Relaxed structures from a DFT study of these cases:
- bulk polar (Pca21) Hf0.5Zr0.5O2; ordered alloy, stress-free
- bulk bcc W; stress-free
- a shorted capacitor of polar (Pca21) Hf0.5Zr0.5O2 (001) between W(110) electrodes; 8 cation planes thick, ordered alloy, bcc W strained to fit the film, abrupt single-domain model

They can include metastable forms, forms that only their symmetry keeps from distorting, and reference structures, such as a clean host or a free molecule. Many lattices were held, and may come from another functional. Learned potentials proposed many of the starting structures, and made any amorphous part.

A periodic stack of film and electrode (24 Hf, 102 O, 55 W and 24 Zr atoms), relaxed in r2SCAN+rVV10 with its third lattice vector free:
205
Lattice="5.2453 0 0 0.0046 15.1053 0 0.5388 3.4845 32.0181" pbc="T T T"
Hf 5.1 10.038 0.046
O 0.762 6.619 0.587
O 3.388 11.017 0.63
O 3.375 0.954 0.652
O 0.754 1.559 0.749
O 3.447 5.995 0.772
O 0.823 11.623 0.804
O 1.402 8.99 1.081
O 4.01 13.621 1.124
O 1.37 14.105 1.144
O 3.997 3.54 1.164
O 1.353 4.044 1.162
O 4.034 8.631 1.177
Hf 0.151 7.609 2.419
Zr 2.745 10.031 2.436
Zr 2.77 15.07 2.431
Hf 0.153 2.621 2.457
Zr 2.779 4.933 2.484
Hf 0.156 12.721 2.459
O 1.908 6.66 3.132
O 4.535 0.942 3.189
O 1.913 1.647 3.183
O 4.544 5.969 3.215
O 4.517 11.022 3.161
O 1.893 11.702 3.212
O 3.85 3.592 3.726
O 1.2 3.988 3.722
O 3.811 8.653 3.685
O 1.164 9.007 3.653
O 3.832 13.686 3.694
O 1.198 14.071 3.707
Zr 2.442 2.607 5.006
Hf 5.068 4.952 5.002
Zr 2.448 7.643 4.963
Hf 5.062 9.998 4.954
Zr 2.447 12.693 4.993
Hf 5.063 15.033 4.982
O 3.307 0.899 5.688
O 0.674 1.616 5.709
O 3.304 5.935 5.674
O 0.684 6.649 5.695
O 3.321 10.981 5.679
O 0.682 11.681 5.709
O 4.028 8.626 6.224
O 1.384 9.022 6.209
O 4.026 13.66 6.245
O 1.378 14.058 6.248
O 4.018 3.587 6.258
O 1.374 3.984 6.254
Hf 0.157 2.622 7.522
Zr 2.779 4.967 7.522
Hf 0.16 7.661 7.494
Zr 2.78 10.004 7.501
Hf 0.162 12.695 7.511
Zr 2.784 15.037 7.525
O 4.549 0.924 8.23
O 1.921 1.65 8.199
O 4.547 5.966 8.219
O 1.917 6.684 8.193
O 4.54 11.008 8.237
O 1.914 11.71 8.215
O 3.85 3.596 8.781
O 1.207 3.993 8.782
O 3.848 8.634 8.76
O 1.204 9.03 8.755
O 3.854 13.664 8.779
O 1.209 14.059 8.786
Hf 5.065 4.953 10.039
Zr 2.45 7.644 10.032
Hf 5.075 9.994 10.03
Zr 2.445 2.61 10.051
Zr 2.455 12.689 10.051
Hf 5.07 15.026 10.05
O 0.674 1.624 10.745
O 3.307 5.932 10.727
O 0.674 6.654 10.74
O 3.301 15.99 10.713
O 3.331 10.984 10.752
O 0.706 11.664 10.8
O 4.02 3.586 11.311
O 1.371 3.987 11.308
O 4.027 8.632 11.292
O 1.386 9.015 11.285
O 4.031 13.65 11.315
O 1.385 14.05 11.316
Hf 5.413 2.628 12.58
Zr 2.78 4.95 12.577
Hf 5.396 7.657 12.553
Zr 2.771 10.006 12.563
Hf 5.421 12.704 12.589
Zr 2.787 15.047 12.582
O 1.937 1.665 13.235
O 1.909 6.682 13.225
O 4.575 16.007 13.232
O 4.521 5.985 13.309
O 1.908 11.685 13.338
O 4.516 11.049 13.365
O 3.855 3.584 13.833
O 1.21 4.012 13.844
O 3.843 8.662 13.817
O 1.187 9.027 13.807
O 3.867 13.67 13.841
O 1.233 14.05 13.855
Zr 2.434 2.624 15.135
Hf 5.038 4.939 15.116
Zr 2.462 7.617 15.053
Hf 5.094 10.006 15.105
Zr 2.526 12.675 15.136
Hf 5.085 15.042 15.08
O 3.325 16.012 15.741
O 0.645 16.771 15.714
O 3.301 5.962 15.829
O 0.709 6.605 15.826
O 0.784 11.623 15.934
O 3.426 11.051 16.002
O 4.04 8.651 16.326
O 1.417 8.954 16.312
O 3.967 3.613 16.356
O 1.321 4.006 16.392
O 4.098 13.69 16.375
O 1.439 14.052 16.386
Hf 5.363 2.605 17.585
Hf 5.353 7.606 17.574
Hf 0.331 12.79 17.627
Zr 2.709 4.947 17.703
Zr 2.759 9.858 17.672
Zr 2.9 15.072 17.692
O 1.903 16.792 18.081
O 4.394 5.94 18.27
O 4.67 15.962 18.288
O 1.796 11.554 18.485
O 1.69 6.571 18.644
O 0.994 9.141 18.706
O 3.615 3.308 18.767
O 3.666 8.294 18.779
O 4.019 13.374 18.87
O 1.435 14.1 18.913
O 1.033 3.963 18.991
O 4.299 10.86 18.992
W 2.123 2.398 20.116
W 0.863 10.663 20.202
W 4.107 6.733 20.261
W 3.097 12.122 20.316
W 4.518 4.031 20.43
W 1.159 7.918 20.389
W 4.835 16.199 20.407
W 1.576 5.334 20.496
W 3.647 9.472 20.512
W 5.356 13.62 20.523
W 2.47 14.912 20.629
W 0.66 3.223 22.532
W 3.047 4.607 22.537
W 4.497 11.487 22.549
W 5.441 5.988 22.596
W 2.599 7.358 22.578
W 4.983 8.738 22.581
W 2.103 10.096 22.554
W 1.6 12.793 22.601
W 1.108 15.619 22.616
W 3.515 17 22.577
W 3.959 14.204 22.655
W 4.477 3.919 24.79
W 1.615 5.284 24.772
W 4.005 6.666 24.772
W 1.149 8.045 24.778
W 3.526 9.406 24.8
W 0.659 10.765 24.812
W 3.048 12.131 24.804
W 5.441 13.528 24.809
W 2.555 14.907 24.82
W 4.932 16.286 24.816
W 2.088 17.663 24.779
W 0.639 3.233 27.035
W 3.026 4.586 26.98
W 5.442 5.976 26.963
W 2.565 7.337 26.968
W 4.929 8.722 27.011
W 2.074 10.1 27.023
W 4.466 11.433 27.036
W 1.599 12.81 27.008
W 3.98 14.195 27.012
W 1.133 15.625 27.043
W 3.508 16.97 27.025
W 4.422 3.992 29.123
W 3.951 6.56 29.07
W 1.19 8.073 29.079
W 5.479 13.545 29.137
W 2.651 14.851 29.074
W 1.52 5.279 29.241
W 2.983 12.015 29.235
W 2.072 17.75 29.241
W 3.528 9.313 29.261
W 0.56 10.633 29.279
W 4.95 16.171 29.29
O 1.899 13.479 30.492
O 4.73 12.219 30.598
O 3.888 17.708 30.607
O 1.202 6.843 30.758
O 3.808 7.736 30.786
O 1.109 16.876 30.852
Zr 2.931 6.101 31.936
Hf 5.563 8.411 31.927
Zr 2.961 16.162 31.918
Zr 3.07 11.033 31.989
Hf 5.598 18.546 31.961

A periodic stack of film and electrode (24 Hf, 102 O, 55 W and 24 Zr atoms), relaxed in r2SCAN+rVV10 with its third lattice vector free:
205
Lattice="5.2453 0 0 0.0046 15.1053 0 1.3113 -4.434 32.0887" pbc="T T T"
Zr 2.516 12.772 0.034
Hf 5.156 14.969 0.031
O 0.759 6.607 0.644
O 3.41 0.947 0.692
O 0.826 1.548 0.744
O 3.496 11.04 0.746
O 3.38 5.979 0.77
O 0.83 11.627 0.753
O 1.404 9.034 1.021
O 4.021 3.569 1.073
O 1.356 4.03 1.099
O 4.021 8.568 1.074
O 4.055 13.636 1.23
O 1.4 14.06 1.284
Hf 0.156 2.628 2.417
Hf 0.151 7.598 2.398
Zr 2.769 10.013 2.428
Zr 2.809 -0.008 2.5
Zr 2.762 4.955 2.46
Hf 0.188 12.668 2.522
O 4.575 0.949 3.208
O 1.915 1.661 3.186
O 4.528 5.977 3.204
O 1.89 6.651 3.152
O 4.539 10.994 3.21
O 1.93 11.683 3.214
O 1.173 8.999 3.642
O 3.841 3.592 3.68
O 1.184 3.984 3.69
O 3.82 8.633 3.656
O 3.861 13.679 3.74
O 1.22 14.048 3.766
Hf 5.083 -0.082 5.014
Zr 2.449 2.613 5.001
Hf 5.068 4.955 4.982
Zr 2.448 7.639 4.961
Hf 5.075 9.978 4.97
Zr 2.469 12.684 5.025
O 3.31 0.894 5.679
O 0.692 1.616 5.719
O 3.307 5.93 5.666
O 0.689 6.643 5.699
O 3.332 10.961 5.691
O 0.69 11.674 5.708
O 4.027 3.585 6.239
O 1.381 3.99 6.24
O 4.032 8.606 6.226
O 1.392 9.013 6.22
O 4.037 13.656 6.27
O 1.39 14.048 6.276
Zr 2.788 -0.068 7.535
Hf 5.412 2.628 7.517
Zr 2.785 4.974 7.518
Hf 5.419 7.658 7.506
Zr 2.797 9.993 7.515
Hf 5.419 12.681 7.527
O 4.56 0.924 8.224
O 1.931 1.656 8.197
O 4.561 5.959 8.211
O 1.931 6.688 8.199
O 4.56 10.982 8.231
O 1.941 11.715 8.194
O 1.217 -1.047 8.79
O 3.86 3.598 8.774
O 1.215 4 8.775
O 3.866 8.618 8.777
O 1.22 9.029 8.781
O 3.865 13.659 8.788
Hf 5.073 -0.086 10.042
Zr 2.456 2.617 10.043
Hf 5.075 4.965 10.039
Zr 2.453 7.654 10.057
Hf 5.072 9.979 10.051
Zr 2.458 12.672 10.052
O 3.304 0.886 10.713
O 0.676 1.63 10.727
O 3.301 5.92 10.702
O 0.678 6.671 10.742
O 3.305 10.943 10.719
O 0.672 11.699 10.722
O 4.022 -1.457 11.312
O 1.375 -1.049 11.311
O 4.021 3.588 11.307
O 1.381 3.994 11.3
O 4.023 8.606 11.326
O 1.377 9.03 11.338
Hf 5.417 2.623 12.544
Zr 2.794 -0.082 12.565
Zr 2.793 4.976 12.571
Hf 5.434 7.661 12.587
Zr 2.81 10.003 12.595
Hf 5.421 12.679 12.561
O 4.571 0.906 13.235
O 1.936 1.657 13.203
O 4.604 5.911 13.208
O 1.974 6.725 13.213
O 4.609 10.938 13.221
O 1.973 11.761 13.18
O 3.87 -1.466 13.836
O 1.218 -1.03 13.843
O 1.235 3.991 13.824
O 3.879 3.566 13.85
O 3.904 8.595 13.871
O 1.258 9.05 13.911
Hf 5.04 -0.079 15.077
Zr 2.443 2.557 15.067
Hf 5.064 4.92 15.052
Zr 2.455 7.668 15.125
Hf 5.062 9.993 15.112
Zr 2.415 12.721 15.083
O 3.319 5.904 15.64
O 3.263 10.948 15.599
O 0.659 11.735 15.644
O 3.241 0.817 15.667
O 0.666 6.686 15.663
O 5.879 1.627 15.757
O 3.982 -1.493 16.392
O 1.275 -0.979 16.415
O 3.955 3.609 16.436
O 1.356 3.901 16.354
O 3.951 8.69 16.422
O 1.312 8.972 16.566
Hf 5.276 7.525 17.529
Hf 5.425 -2.398 17.575
Hf 5.384 2.65 17.571
Zr 2.709 4.961 17.581
Zr 2.763 10.16 17.553
Zr 2.833 -0.25 17.658
O 4.758 10.829 17.944
O 2.135 12.089 17.905
O 0.773 5.69 18.024
O 4.145 1.19 18.105
O 3.355 6.839 18.053
O 1.505 1.281 18.498
W 5.983 5.387 20.022
W 4.902 10.812 19.991
W 2.145 12.318 19.994
W 4.085 1.322 20.141
W 3.219 6.833 20.059
W 4.46 -1.454 20.178
W 1.542 -0.101 20.174
W 1.335 2.676 20.162
W 3.665 4.037 20.203
W 5.522 8.175 20.331
W 2.603 9.524 20.318
W 5.946 -2.174 22.306
W 3.08 -0.777 22.328
W 5.489 0.615 22.346
W 5.038 3.363 22.345
W 2.17 4.74 22.331
W 3.568 11.6 22.343
W 2.626 1.971 22.358
W 4.548 6.084 22.372
W 1.675 7.427 22.382
W 4.05 8.85 22.386
W 1.19 10.263 22.372
W 4.54 -1.451 24.525
W 1.67 -0.09 24.539
W 2.148 -2.818 24.551
W 4.062 1.287 24.554
W 1.213 2.669 24.553
W 3.588 4.029 24.554
W 5.96 5.385 24.569
W 3.11 6.774 24.557
W 5.486 8.164 24.574
W 2.609 9.534 24.565
W 4.994 10.915 24.557
W 1.623 7.46 26.726
W 3.563 -3.515 26.767
W 5.949 -2.147 26.761
W 3.137 -0.732 26.752
W 5.53 0.638 26.751
W 2.664 1.995 26.776
W 5.018 3.311 26.802
W 2.156 4.708 26.764
W 4.525 6.1 26.795
W 4.054 8.84 26.769
W 1.173 10.235 26.796
W 4.527 -1.436 28.808
W 1.803 -0.076 28.868
W 3.594 4.146 28.922
W 2.959 6.927 28.865
W 2.598 9.531 28.86
W 2.126 -2.624 29.002
W 1.299 2.652 29.029
W 5.977 5.273 28.97
W 4.209 1.221 29.116
W 5.396 8.146 29.099
W 5.007 10.777 29.051
O 3.852 -2.889 30.168
O 2.448 1.37 30.265
O 1.399 6.716 30.274
O 6.295 -3.513 30.378
O 2.085 4.078 30.409
O 4.099 7.216 30.407
O 4.649 -0.292 30.612
O 5.29 2.164 30.609
O 4.725 4.705 30.608
O 1.986 -1.085 30.702
O 5.129 9.456 30.747
O 2.522 9.463 30.856
Hf 6.328 0.548 31.896
Zr 3.738 -1.814 32.011
Zr 3.83 3.136 31.966
Hf 6.392 5.601 32.058
